Relaxed structures: F-43m BP(100) on I23 Bi12GeO20(100)

10 cells of BP(100) on 1 of Bi12GeO20(100), with [012] along [001]; the film is strained by −0.1% and −0.1% in the plane and +0.1% along its normal. The learned potential PET-MAD placed the film on the substrate, for up to three pairs of terminations. DFT then relaxed up to 6 Å on each side of the interface, with the rest of the substrate held and the rest of the film rigid, and the same atoms of each slab alone.

The interface (100 B, 48 Bi, 4 Ge, 80 O and 100 P atoms), relaxed in r2SCAN+rVV10:
332
Lattice="10.1127 0 0 0 10.1127 0 0 0 56" pbc="T T F"
O 8.972 1.001 6.6
O 1.145 9.11 6.604
Ge 0.001 0 7.439
Bi 8.149 2.859 7.437
Bi 1.971 7.251 7.432
O 6.221 2.245 7.495
O 3.896 7.87 7.502
Bi 1.538 3.21 7.819
Bi 8.581 6.895 7.819
O 3.36 2.311 8.005
O 6.755 7.786 8.004
O 0.919 1.095 8.51
O 9.195 9.016 8.509
O 7.653 5.002 8.667
O 2.462 5.104 8.665
Bi 6.803 0.087 9.13
Bi 4.951 3.212 9.08
Bi 5.166 6.891 9.083
Bi 3.314 10.018 9.131
O 8.195 2.045 9.414
O 1.918 8.063 9.411
O 0.509 3.506 9.752
O 9.601 6.607 9.753
O 5.13 1.319 9.999
O 4.985 8.787 10.001
Bi 9.955 1.7 10.68
O 3.253 3.267 10.704
Bi 2.003 4.959 10.726
Bi 8.112 5.151 10.728
O 6.859 6.84 10.707
Bi 0.159 8.413 10.679
O 2.491 0.169 11.081
O 7.625 9.943 11.08
O 6.146 4.064 11.49
O 3.967 6.046 11.487
Bi 3.286 1.825 12.329
Bi 6.827 8.288 12.329
O 8.764 2.557 12.359
O 1.349 7.556 12.359
Ge 5.056 5.056 12.482
Bi 6.827 1.825 12.634
O 1.349 2.557 12.604
O 8.764 7.556 12.604
Bi 3.286 8.288 12.634
O 4.033 4.033 13.505
O 6.079 6.079 13.505
O 7.613 0.123 13.83
O 2.5 9.99 13.83
Bi 0.152 1.771 14.307
Bi 8.288 4.904 14.252
Bi 1.825 5.208 14.252
Bi 9.961 8.342 14.307
O 7.036 3.077 14.461
O 3.077 7.036 14.461
O 4.934 1.349 14.981
O 9.99 3.708 15.038
O 0.123 6.405 15.038
O 5.179 8.764 14.981
O 1.98 1.98 15.558
O 8.133 8.133 15.558
Bi 5.208 3.286 15.713
Bi 4.904 6.827 15.713
Bi 3.231 0.152 15.767
Bi 6.881 9.961 15.767
O 2.557 4.934 16.189
O 7.556 5.179 16.189
O 9.09 1.023 16.515
O 1.023 9.09 16.515
O 6.405 2.5 17.415
Bi 1.771 3.231 17.386
Bi 8.342 6.881 17.386
O 3.708 7.613 17.415
Ge 0 0 17.538
O 3.708 2.5 17.66
Bi 8.342 3.231 17.69
Bi 1.771 6.881 17.69
O 6.405 7.613 17.66
O 1.023 1.023 18.561
O 9.09 9.09 18.561
O 7.556 4.934 18.887
O 2.557 5.179 18.887
Bi 6.881 0.152 19.308
Bi 3.231 9.961 19.308
Bi 4.904 3.286 19.363
Bi 5.208 6.827 19.363
O 8.133 1.98 19.518
O 1.98 8.133 19.518
O 0.123 3.708 20.038
O 9.99 6.405 20.038
O 5.179 1.349 20.094
O 4.934 8.764 20.094
O 3.077 3.077 20.615
O 7.036 7.036 20.615
Bi 9.961 1.771 20.769
Bi 1.825 4.904 20.824
Bi 8.288 5.208 20.824
Bi 0.152 8.342 20.769
O 2.41 0.141 21.171
O 7.654 9.98 21.214
O 4.076 5.95 21.484
O 6.177 3.977 21.703
Bi 3.271 1.712 22.509
O 1.288 7.536 22.472
Bi 6.885 8.386 22.482
Ge 5.016 4.959 22.578
O 8.797 2.401 22.72
Bi 3.226 8.376 22.749
O 1.359 2.549 22.828
O 8.731 7.454 22.785
Bi 6.823 1.564 23.018
O 4.033 3.978 23.674
O 5.992 6.035 23.673
O 2.311 10.008 23.797
O 7.878 10.063 23.903
Bi 0.099 1.524 24.23
Bi 10.11 8.033 24.288
Bi 8.363 4.525 24.351
O 3.113 6.763 24.364
O 4.985 8.715 24.681
O 6.922 2.857 24.811
O 0.05 6.017 24.763
O 4.44 1.475 24.889
Bi 1.881 4.901 24.933
O 9.945 3.383 25.184
Bi 4.962 6.791 25.385
Bi 4.957 3.172 25.922
Bi 3.732 9.95 26.125
O 7.597 5.114 26.3
O 8.886 8.199 26.374
O 2.431 2.977 26.453
Bi 7.885 0.948 26.673
O 2.254 6.055 26.779
B 5.707 0.172 27.54
B 1.75 2.776 27.55
B 7.49 4.856 27.572
B 9.363 8.153 27.571
B 3.087 6.286 27.789
P 1.94 1.013 28.496
P 5.08 1.78 28.537
P 7.945 3.088 28.517
P 4.059 4.865 28.636
P 2.977 8.048 28.596
P 0.86 4.167 28.667
P 10.103 6.722 28.713
P 9.06 9.807 28.694
P 6.9 6.266 28.796
P 6.068 8.846 28.783
B 0.465 0.427 29.702
B 3.482 1.426 29.673
B 6.498 2.468 29.71
B 9.502 3.47 29.726
B 2.467 4.481 29.776
B 5.452 5.511 29.846
B 1.466 7.473 29.77
B 4.474 8.442 29.813
B 8.527 6.484 29.863
B 7.551 9.431 29.866
P 7.025 0.934 30.886
P 10.025 1.925 30.856
P 2.974 2.928 30.874
P 5.989 3.952 30.907
P 8.991 4.931 30.947
P 1.979 5.981 30.945
P 0.952 9.015 30.887
P 3.978 10.027 30.88
P 4.956 6.98 30.997
P 8.052 7.981 31.022
B 5.497 0.425 32.022
B 8.533 1.422 32.036
B 1.443 2.425 32.003
B 4.471 3.446 32.038
B 0.435 5.457 32.048
B 2.467 9.515 32.032
B 7.491 4.434 32.071
B 3.458 6.477 32.108
B 6.501 7.476 32.099
B 9.571 8.509 32.079
P 1.947 0.919 33.17
P 4.982 1.931 33.178
P 8.02 2.926 33.191
P 0.944 3.935 33.174
P 3.973 4.949 33.199
P 7.004 5.959 33.208
P 10.054 6.978 33.194
P 2.957 8.005 33.198
P 5.996 9.015 33.188
P 9.039 10.024 33.192
B 0.435 0.407 34.324
B 3.469 1.419 34.324
B 6.503 2.43 34.324
B 9.537 3.441 34.324
B 2.458 4.452 34.324
B 5.492 5.464 34.324
B 8.525 6.475 34.324
B 1.446 7.486 34.324
B 4.48 8.497 34.324
B 7.514 9.509 34.324
P 7.008 0.913 35.457
P 10.042 1.924 35.457
P 2.963 2.935 35.457
P 5.997 3.947 35.457
P 9.031 4.958 35.457
P 1.952 5.969 35.457
P 4.986 6.981 35.457
P 8.02 7.992 35.457
P 0.941 9.003 35.457
P 3.975 10.014 35.457
B 5.492 0.407 36.589
B 8.525 1.419 36.589
B 1.446 2.43 36.589
B 4.48 3.441 36.589
B 7.514 4.452 36.589
B 0.435 5.464 36.589
B 3.469 6.475 36.589
B 6.503 7.486 36.589
B 9.537 8.497 36.589
B 2.458 9.509 36.589
P 1.952 0.913 37.722
P 4.986 1.924 37.722
P 8.02 2.935 37.722
P 0.941 3.947 37.722
P 3.975 4.958 37.722
P 7.008 5.969 37.722
P 10.042 6.981 37.722
P 2.963 7.992 37.722
P 5.997 9.003 37.722
P 9.031 10.014 37.722
B 0.435 0.407 38.855
B 3.469 1.419 38.855
B 6.503 2.43 38.855
B 9.537 3.441 38.855
B 2.458 4.452 38.855
B 5.492 5.464 38.855
B 8.525 6.475 38.855
B 1.446 7.486 38.855
B 4.48 8.497 38.855
B 7.514 9.509 38.855
P 7.008 0.913 39.987
P 10.042 1.924 39.987
P 2.963 2.935 39.987
P 5.997 3.947 39.987
P 9.031 4.958 39.987
P 1.952 5.969 39.987
P 4.986 6.981 39.987
P 8.02 7.992 39.987
P 0.941 9.003 39.987
P 3.975 10.014 39.987
B 5.492 0.407 41.12
B 8.525 1.419 41.12
B 1.446 2.43 41.12
B 4.48 3.441 41.12
B 7.514 4.452 41.12
B 0.435 5.464 41.12
B 3.469 6.475 41.12
B 6.503 7.486 41.12
B 9.537 8.497 41.12
B 2.458 9.509 41.12
P 1.952 0.913 42.253
P 4.986 1.924 42.253
P 8.02 2.935 42.253
P 0.941 3.947 42.253
P 3.975 4.958 42.253
P 7.008 5.969 42.253
P 10.042 6.981 42.253
P 2.963 7.992 42.253
P 5.997 9.003 42.253
P 9.031 10.014 42.253
B 0.435 0.407 43.385
B 3.469 1.419 43.385
B 6.503 2.43 43.385
B 9.537 3.441 43.385
B 2.458 4.452 43.385
B 5.492 5.464 43.385
B 8.525 6.475 43.385
B 1.446 7.486 43.385
B 4.48 8.497 43.385
B 7.514 9.509 43.385
P 7.008 0.913 44.518
P 10.042 1.924 44.518
P 2.963 2.935 44.518
P 5.997 3.947 44.518
P 9.031 4.958 44.518
P 1.952 5.969 44.518
P 4.986 6.981 44.518
P 8.02 7.992 44.518
P 0.941 9.003 44.518
P 3.975 10.014 44.518
B 5.492 0.409 45.648
B 8.525 1.42 45.648
B 1.447 2.432 45.648
B 4.48 3.443 45.648
B 7.515 4.454 45.648
B 0.435 5.465 45.648
B 3.47 6.477 45.648
B 6.503 7.488 45.648
B 9.537 8.499 45.648
B 2.458 9.51 45.648
P 1.951 0.918 46.772
P 4.987 1.924 46.774
P 8.019 2.94 46.772
P 0.942 3.946 46.774
P 3.974 4.963 46.772
P 7.01 5.969 46.774
P 10.041 6.985 46.772
P 2.965 7.991 46.774
P 5.996 9.008 46.772
P 9.032 10.014 46.774
B 0.436 0.411 47.917
B 3.47 1.419 47.918
B 6.504 2.433 47.917
B 9.537 3.441 47.918
B 2.459 4.456 47.917
B 5.492 5.464 47.918
B 8.526 6.478 47.917
B 1.447 7.486 47.918
B 4.481 8.501 47.917
B 7.515 9.509 47.918
P 6.867 0.868 49.11
P 0.065 1.97 49.115
P 2.822 2.89 49.11
P 6.133 3.992 49.115
P 8.89 4.913 49.11
P 2.087 6.015 49.115
P 4.845 6.935 49.11
P 8.155 8.037 49.115
P 0.8 8.958 49.11
P 4.11 10.06 49.115
B 8.523 1.417 49.391
B 4.478 3.439 49.391
B 0.433 5.462 49.391
B 6.501 7.484 49.391
B 2.456 9.507 49.391

The strained slab of F-43m BP(100) alone (100 B and 100 P atoms), relaxed in r2SCAN+rVV10:
200
Lattice="10.1127 0 0 0 10.1127 0 0 0 34.56" pbc="T T F"
B 5.472 0.409 6.798
B 1.427 2.431 6.798
B 7.495 4.454 6.798
B 3.45 6.477 6.798
B 9.517 8.499 6.799
P 8.962 0.048 6.979
P 1.983 0.77 6.977
P 4.917 2.07 6.978
P 8.05 2.793 6.977
P 0.872 4.093 6.978
P 4.005 4.816 6.978
P 6.94 6.115 6.978
P 10.073 6.838 6.978
P 2.894 8.138 6.978
P 6.027 8.86 6.977
B 0.415 0.412 8.217
B 3.449 1.423 8.218
B 6.483 2.434 8.216
B 9.516 3.446 8.218
B 2.438 4.457 8.216
B 5.472 5.468 8.218
B 8.505 6.479 8.217
B 1.427 7.491 8.218
B 4.46 8.502 8.216
B 7.494 9.513 8.218
P 6.993 0.919 9.347
P 10.018 1.928 9.348
P 2.948 2.942 9.347
P 5.973 3.95 9.347
P 9.016 4.964 9.348
P 1.928 5.973 9.348
P 4.97 6.987 9.348
P 7.995 7.995 9.348
P 0.925 9.009 9.347
P 3.951 10.018 9.347
B 5.472 0.412 10.479
B 8.505 1.423 10.485
B 1.427 2.435 10.479
B 4.46 3.446 10.485
B 7.494 4.457 10.479
B 0.416 5.468 10.486
B 3.449 6.48 10.479
B 6.483 7.49 10.485
B 9.517 8.502 10.479
B 2.438 9.513 10.485
P 1.932 0.918 11.615
P 4.966 1.928 11.615
P 8 2.941 11.615
P 0.921 3.951 11.615
P 3.955 4.963 11.615
P 6.989 5.973 11.615
P 10.022 6.986 11.615
P 2.943 7.996 11.615
P 5.977 9.008 11.615
P 9.011 10.018 11.615
B 0.415 0.412 12.75
B 3.449 1.423 12.75
B 6.483 2.434 12.75
B 9.517 3.446 12.75
B 2.438 4.457 12.75
B 5.472 5.468 12.75
B 8.505 6.479 12.75
B 1.427 7.491 12.75
B 4.46 8.502 12.75
B 7.494 9.513 12.75
P 6.989 0.918 13.883
P 10.022 1.929 13.883
P 2.943 2.94 13.883
P 5.977 3.951 13.883
P 9.011 4.963 13.883
P 1.932 5.974 13.883
P 4.966 6.985 13.883
P 8 7.996 13.883
P 0.921 9.008 13.883
P 3.955 10.019 13.883
B 5.472 0.412 15.015
B 8.505 1.423 15.015
B 1.427 2.434 15.015
B 4.46 3.446 15.015
B 7.494 4.457 15.015
B 0.415 5.468 15.015
B 3.449 6.479 15.015
B 6.483 7.491 15.015
B 9.517 8.502 15.015
B 2.438 9.513 15.015
P 1.932 0.918 16.148
P 4.966 1.929 16.148
P 8 2.94 16.148
P 0.921 3.951 16.148
P 3.955 4.963 16.148
P 6.989 5.974 16.148
P 10.022 6.985 16.148
P 2.943 7.996 16.148
P 5.977 9.008 16.148
P 9.011 10.019 16.148
B 0.415 0.412 17.281
B 3.449 1.423 17.281
B 6.483 2.434 17.281
B 9.517 3.446 17.281
B 2.438 4.457 17.281
B 5.472 5.468 17.281
B 8.505 6.479 17.281
B 1.427 7.491 17.281
B 4.46 8.502 17.281
B 7.494 9.513 17.281
P 6.989 0.918 18.413
P 10.022 1.929 18.413
P 2.943 2.94 18.413
P 5.977 3.951 18.413
P 9.011 4.963 18.413
P 1.932 5.974 18.413
P 4.966 6.985 18.413
P 8 7.996 18.413
P 0.921 9.008 18.413
P 3.955 10.019 18.413
B 5.472 0.412 19.546
B 8.505 1.423 19.546
B 1.427 2.434 19.546
B 4.46 3.446 19.546
B 7.494 4.457 19.546
B 0.415 5.468 19.546
B 3.449 6.479 19.546
B 6.483 7.491 19.546
B 9.517 8.502 19.546
B 2.438 9.513 19.546
P 1.932 0.918 20.679
P 4.966 1.929 20.679
P 8 2.94 20.679
P 0.921 3.951 20.679
P 3.955 4.963 20.679
P 6.989 5.974 20.679
P 10.022 6.985 20.679
P 2.943 7.996 20.679
P 5.977 9.008 20.679
P 9.011 10.019 20.679
B 0.415 0.412 21.811
B 3.449 1.423 21.811
B 6.483 2.434 21.811
B 9.517 3.446 21.811
B 2.438 4.457 21.811
B 5.472 5.468 21.811
B 8.505 6.479 21.811
B 1.427 7.491 21.811
B 4.46 8.502 21.811
B 7.494 9.513 21.811
P 6.989 0.918 22.944
P 10.022 1.929 22.944
P 2.943 2.94 22.944
P 5.977 3.951 22.944
P 9.011 4.963 22.944
P 1.932 5.974 22.944
P 4.966 6.985 22.944
P 8 7.996 22.944
P 0.921 9.008 22.944
P 3.955 10.019 22.944
B 5.473 0.414 24.074
B 8.505 1.425 24.073
B 1.427 2.437 24.074
B 4.46 3.447 24.073
B 7.495 4.459 24.074
B 0.415 5.47 24.073
B 3.45 6.482 24.074
B 6.483 7.492 24.073
B 9.518 8.504 24.074
B 2.438 9.515 24.073
P 1.931 0.922 25.198
P 4.967 1.928 25.2
P 7.999 2.945 25.198
P 0.922 3.951 25.2
P 3.954 4.967 25.198
P 6.99 5.973 25.2
P 10.021 6.99 25.198
P 2.945 7.996 25.2
P 5.976 9.012 25.198
P 9.012 10.018 25.2
B 0.416 0.415 26.343
B 3.45 1.423 26.344
B 6.484 2.438 26.343
B 9.517 3.446 26.344
B 2.439 4.46 26.343
B 5.472 5.468 26.344
B 8.507 6.483 26.343
B 1.427 7.491 26.344
B 4.461 8.505 26.343
B 7.495 9.514 26.344
P 6.847 0.872 27.536
P 0.045 1.974 27.541
P 2.802 2.895 27.536
P 6.113 3.997 27.541
P 8.87 4.917 27.536
P 2.068 6.019 27.541
P 4.825 6.94 27.536
P 8.135 8.042 27.541
P 0.78 8.962 27.536
P 4.09 10.065 27.541
B 8.503 1.421 27.817
B 4.458 3.444 27.817
B 0.413 5.466 27.817
B 6.481 7.489 27.817
B 2.436 9.511 27.817

The interface (100 B, 48 Bi, 4 Ge, 80 O and 100 P atoms), relaxed in r2SCAN+rVV10:
332
Lattice="10.1127 0 0 0 10.1127 0 0 0 56" pbc="T T F"
O 3.459 5.045 6.753
O 6.66 5.067 6.756
Bi 5 3.392 7.209
Bi 5.116 6.715 7.209
Bi 6.849 0.262 7.254
Bi 3.261 9.844 7.258
O 7.903 2.098 7.578
O 2.202 8.006 7.573
O 0.222 3.726 7.71
O 9.889 6.387 7.71
O 5.136 1.267 7.9
O 4.972 8.838 7.906
Bi 1.959 4.95 8.256
Bi 8.158 5.164 8.262
Bi 9.818 1.906 8.522
O 3.146 3.088 8.457
O 6.968 7.024 8.461
Bi 0.289 8.207 8.523
O 2.481 0.173 9.123
O 7.629 9.938 9.123
O 5.867 3.922 9.221
O 4.243 6.187 9.219
Bi 3.268 1.909 10.256
O 8.792 2.553 10.296
Ge 5.055 5.056 10.319
O 1.318 7.559 10.294
Bi 6.843 8.205 10.256
O 1.328 2.568 10.542
O 8.782 7.541 10.545
Bi 6.854 1.759 10.559
Bi 3.256 8.353 10.558
O 3.977 4.139 11.348
O 6.13 5.974 11.352
O 7.649 0.158 11.782
O 2.467 9.956 11.78
Bi 0.152 1.771 12.22
Bi 8.288 4.904 12.165
Bi 1.825 5.208 12.165
Bi 9.961 8.342 12.22
O 7.036 3.077 12.375
O 3.077 7.036 12.375
O 4.934 1.349 12.895
O 5.179 8.764 12.895
O 9.99 3.708 12.951
O 0.123 6.405 12.951
O 1.98 1.98 13.472
O 8.133 8.133 13.472
Bi 5.208 3.286 13.626
Bi 4.904 6.827 13.626
Bi 3.231 0.152 13.681
Bi 6.881 9.961 13.681
O 2.557 4.934 14.103
O 7.556 5.179 14.103
O 9.09 1.023 14.428
O 1.023 9.09 14.428
O 6.405 2.5 15.329
Bi 1.771 3.231 15.299
Bi 8.342 6.881 15.299
O 3.708 7.613 15.329
Ge 0 0 15.451
O 3.708 2.5 15.574
Bi 8.342 3.231 15.603
Bi 1.771 6.881 15.603
O 6.405 7.613 15.574
O 1.023 1.023 16.474
O 9.09 9.09 16.474
O 7.556 4.934 16.8
O 2.557 5.179 16.8
Bi 6.881 0.152 17.222
Bi 3.231 9.961 17.222
Bi 4.904 3.286 17.276
Bi 5.208 6.827 17.276
O 8.133 1.98 17.431
O 1.98 8.133 17.431
O 5.179 1.349 18.008
O 0.123 3.708 17.951
O 9.99 6.405 17.951
O 4.934 8.764 18.008
O 3.077 3.077 18.528
O 7.036 7.036 18.528
Bi 9.961 1.771 18.683
Bi 1.825 4.904 18.737
Bi 8.288 5.208 18.737
Bi 0.152 8.342 18.683
O 2.5 0.123 19.159
O 7.613 9.99 19.159
O 6.079 4.033 19.485
O 4.033 6.079 19.485
Bi 3.286 1.825 20.355
O 8.764 2.557 20.385
O 1.349 7.556 20.385
Bi 6.827 8.288 20.355
Ge 5.056 5.056 20.508
O 1.349 2.557 20.63
O 8.764 7.556 20.63
Bi 6.827 1.825 20.66
Bi 3.286 8.288 20.66
O 4.131 3.968 21.59
O 6.017 6.078 21.558
O 7.58 0.21 21.874
O 2.516 9.988 21.912
Bi 1.702 5.318 22.095
Bi 0.099 1.831 22.284
O 3.017 7.008 22.398
O 6.949 3.183 22.471
Bi 9.788 8.333 22.46
Bi 8.138 5.15 22.604
O 0.075 6.352 22.957
O 4.998 8.835 22.992
O 4.936 1.413 23.141
O 9.983 3.768 23.059
O 7.796 7.972 23.177
Bi 5.132 3.433 23.544
O 1.915 2.046 23.612
Bi 6.85 9.827 23.757
Bi 3.298 0.109 23.861
O 2.669 4.871 23.936
Bi 4.539 6.929 23.897
O 9.003 0.751 24.448
O 7.469 5.093 24.617
O 0.102 8.306 24.782
Bi 1.5 3.527 25.017
O 3.414 8.162 25.104
Ge 9.826 9.815 25.519
Bi 7.625 6.987 25.968
Bi 8.596 3.447 26.114
O 3.388 3.201 26.172
O 1.162 0.384 26.285
O 6.482 2.484 26.378
Bi 1.766 7.216 26.43
O 5.468 6.502 26.566
O 8.921 9.298 27.036
B 3.261 3.509 27.441
B 1.439 9.627 27.367
B 6.546 1.794 27.487
B 8.573 5.416 27.46
B 5.138 7.25 27.617
P 1.518 3.115 28.408
P 0.111 6.017 28.414
P 9.788 9.281 28.435
P 8.263 2.047 28.498
P 3.448 7.102 28.526
P 6.554 8.137 28.54
P 2.762 0.107 28.647
P 5.159 0.938 28.607
P 4.711 4.158 28.635
P 7.185 5.014 28.73
B 9.925 7.618 29.534
B 9.007 0.566 29.579
B 1.986 1.615 29.637
B 0.872 4.584 29.576
B 4.934 2.556 29.741
B 7.884 3.527 29.737
B 3.932 5.596 29.705
B 3.017 8.62 29.707
B 5.939 9.611 29.685
B 6.878 6.616 29.754
P 0.411 1.083 30.743
P 1.385 8.126 30.729
P 7.483 0.039 30.771
P 9.486 4.061 30.766
P 2.368 5.099 30.771
P 8.463 7.132 30.784
P 3.412 2.103 30.863
P 6.436 3.02 30.899
P 5.4 6.128 30.892
P 4.47 9.11 30.882
B 9.994 2.567 31.922
B 8.988 5.6 31.905
B 1.889 6.62 31.911
B 7.963 8.634 31.93
B 0.884 9.649 31.884
B 3.929 0.55 31.96
B 6.971 1.517 31.971
B 2.887 3.609 31.956
B 5.924 4.58 31.977
B 4.931 7.622 32.019
P 2.396 0.035 33.064
P 5.442 1.039 33.093
P 8.484 2.054 33.078
P 1.383 3.074 33.079
P 4.411 4.089 33.094
P 7.467 5.096 33.069
P 0.379 6.106 33.062
P 3.394 7.12 33.087
P 6.461 8.133 33.095
P 9.485 9.144 33.057
B 8.975 0.544 34.212
B 1.897 1.555 34.212
B 4.93 2.567 34.212
B 7.964 3.578 34.212
B 0.885 4.589 34.212
B 3.919 5.6 34.212
B 6.953 6.612 34.212
B 9.987 7.623 34.212
B 2.908 8.634 34.212
B 5.942 9.646 34.212
P 7.459 0.038 35.344
P 0.38 1.05 35.344
P 3.413 2.061 35.344
P 6.447 3.072 35.344
P 9.481 4.083 35.344
P 2.402 5.095 35.344
P 5.436 6.106 35.344
P 8.47 7.117 35.344
P 1.391 8.129 35.344
P 4.425 9.14 35.344
B 3.919 0.544 36.477
B 6.953 1.555 36.477
B 9.987 2.567 36.477
B 2.908 3.578 36.477
B 5.942 4.589 36.477
B 8.975 5.6 36.477
B 1.897 6.612 36.477
B 4.93 7.623 36.477
B 7.964 8.634 36.477
B 0.885 9.646 36.477
P 2.402 0.038 37.61
P 5.436 1.05 37.61
P 8.47 2.061 37.61
P 1.391 3.072 37.61
P 4.425 4.083 37.61
P 7.459 5.095 37.61
P 0.38 6.106 37.61
P 3.413 7.117 37.61
P 6.447 8.129 37.61
P 9.481 9.14 37.61
B 8.975 0.544 38.742
B 1.897 1.555 38.742
B 4.93 2.567 38.742
B 7.964 3.578 38.742
B 0.885 4.589 38.742
B 3.919 5.6 38.742
B 6.953 6.612 38.742
B 9.987 7.623 38.742
B 2.908 8.634 38.742
B 5.942 9.646 38.742
P 7.459 0.038 39.875
P 0.38 1.05 39.875
P 3.413 2.061 39.875
P 6.447 3.072 39.875
P 9.481 4.083 39.875
P 2.402 5.095 39.875
P 5.436 6.106 39.875
P 8.47 7.117 39.875
P 1.391 8.129 39.875
P 4.425 9.14 39.875
B 3.919 0.544 41.008
B 6.953 1.555 41.008
B 9.987 2.567 41.008
B 2.908 3.578 41.008
B 5.942 4.589 41.008
B 8.975 5.6 41.008
B 1.897 6.612 41.008
B 4.93 7.623 41.008
B 7.964 8.634 41.008
B 0.885 9.646 41.008
P 2.402 0.038 42.141
P 5.436 1.05 42.141
P 8.47 2.061 42.141
P 1.391 3.072 42.141
P 4.425 4.083 42.141
P 7.459 5.095 42.141
P 0.38 6.106 42.141
P 3.413 7.117 42.141
P 6.447 8.129 42.141
P 9.481 9.14 42.141
B 8.975 0.544 43.273
B 1.897 1.555 43.273
B 4.93 2.567 43.273
B 7.964 3.578 43.273
B 0.885 4.589 43.273
B 3.919 5.6 43.273
B 6.953 6.612 43.273
B 9.987 7.623 43.273
B 2.908 8.634 43.273
B 5.942 9.646 43.273
P 7.459 0.038 44.406
P 0.38 1.05 44.406
P 3.413 2.061 44.406
P 6.447 3.072 44.406
P 9.481 4.083 44.406
P 2.402 5.095 44.406
P 5.436 6.106 44.406
P 8.47 7.117 44.406
P 1.391 8.129 44.406
P 4.425 9.14 44.406
B 3.921 0.544 45.535
B 6.955 1.554 45.536
B 9.988 2.567 45.535
B 2.91 3.577 45.536
B 5.943 4.589 45.535
B 8.977 5.599 45.536
B 1.898 6.612 45.535
B 4.932 7.622 45.536
B 7.966 8.634 45.535
B 0.887 9.645 45.536
P 2.402 0.037 46.661
P 5.441 1.051 46.66
P 8.469 2.06 46.661
P 1.396 3.073 46.66
P 4.424 4.082 46.661
P 7.463 5.096 46.66
P 0.379 6.105 46.661
P 3.418 7.118 46.66
P 6.447 8.127 46.661
P 9.486 9.141 46.66
B 8.979 0.543 47.804
B 1.897 1.555 47.806
B 4.934 2.566 47.804
B 7.964 3.577 47.806
B 0.889 4.588 47.804
B 3.919 5.6 47.806
B 6.956 6.611 47.804
B 9.987 7.622 47.806
B 2.911 8.633 47.804
B 5.942 9.645 47.806
P 7.413 0.18 48.998
P 0.425 0.914 49.003
P 3.368 2.202 48.998
P 6.493 2.937 49.003
P 9.436 4.225 48.998
P 2.448 4.959 49.003
P 5.391 6.247 48.998
P 8.515 6.982 49.003
P 1.346 8.27 48.998
P 4.47 9.005 49.003
B 3.917 0.546 49.279
B 9.985 2.569 49.279
B 5.94 4.591 49.279
B 1.895 6.614 49.279
B 7.962 8.636 49.279
